Relaxed crystal structures

CsGeBr3 (P4mm), relaxed in r2SCAN+rVV10:
{"group": "P4mm", "cell": {"a": 5.496, "c": 5.578}, "sites": [["Cs", "1a", 0, 0, 0], ["Ge", "1b", 0.5, 0.5, 0.5255], ["Br", "1b", 0.5, 0.5, 0.9786], ["Br", "2c", 0.5, 0, 0.4964]]}

CsGeI3 (Cmc21), relaxed in r2SCAN+rVV10:
{"group": "Cmc2_1", "cell": {"a": 8.312, "b": 8.472, "c": 11.93}, "sites": [["Cs", "4a", 0, 0.505, 0.234], ["Ge", "4a", 0, 0.027, 0.0007], ["I", "4a", 0, 0.0118, 0.2307], ["I", "8b", 0.2484, 0.2433, -0.0178]]}

CsGeBr3 (Amm2), relaxed in r2SCAN+rVV10:
{"group": "Amm2", "cell": {"a": 5.503, "b": 7.841, "c": 8.018}, "sites": [["Cs", "2a", 0, 0, 0], ["Ge", "2b", 0.5, 0, 0.5261], ["Br", "2a", 0, 0, 0.4957], ["Br", "4e", 0.5, 0.2396, 0.737]]}

RbGeBr3 (Amm2), relaxed in r2SCAN+rVV10:
{"group": "Amm2", "cell": {"a": 5.461, "b": 7.721, "c": 7.884}, "sites": [["Rb", "2a", 0, 0, 0], ["Ge", "2b", 0.5, 0, 0.5163], ["Br", "2a", 0, 0, 0.4901], ["Br", "4e", 0.5, 0.244, 0.7343]]}

RbGeBr3 (Pmc21), relaxed in r2SCAN+rVV10:
{"group": "Pmc2_1", "cell": {"a": 5.549, "b": 7.626, "c": 7.9}, "sites": [["Rb", "2a", 0, 0.2757, 0], ["Ge", "2b", 0.5, 0.2368, 0.5016], ["Br", "2a", 0, 0.2451, 0.4736], ["Br", "2b", 0.5, 0.4346, 0.7624], ["Br", "2b", 0.5, 0.9491, 0.6577]]}

RbGeBr3 (R-3c), relaxed in r2SCAN+rVV10:
{"group": "R-3c", "cell": {"a": 7.74, "c": 18.635}, "sites": [["Rb", "6a", 0, 0, 0.25], ["Ge", "6b", 0, 0, 0], ["Br", "18e", 0.4532, 0, 0.25]]}

CsGeBr3 (Cmcm), relaxed in r2SCAN+rVV10:
{"group": "Cmcm", "cell": {"a": 7.796, "b": 7.899, "c": 11.029}, "sites": [["Cs", "4b", 0, 0.5, 0], ["Ge", "4c", 0, 0.019, 0.25], ["Br", "4a", 0, 0, 0], ["Br", "8g", 0.2421, 0.2375, 0.25]]}

CsGeBr3 (Pmc21), relaxed in r2SCAN+rVV10:
{"group": "Pmc2_1", "cell": {"a": 5.504, "b": 5.603, "c": 11.224}, "sites": [["Cs", "2a", 0, 0.5071, 0.2375], ["Ge", "2b", 0.5, 0.0256, 0.0012], ["Br", "2a", 0, -0.0046, -0.0141], ["Br", "2b", 0.5, 0.4764, -0.0148], ["Br", "2b", 0.5, 0.0151, 0.2262]]}
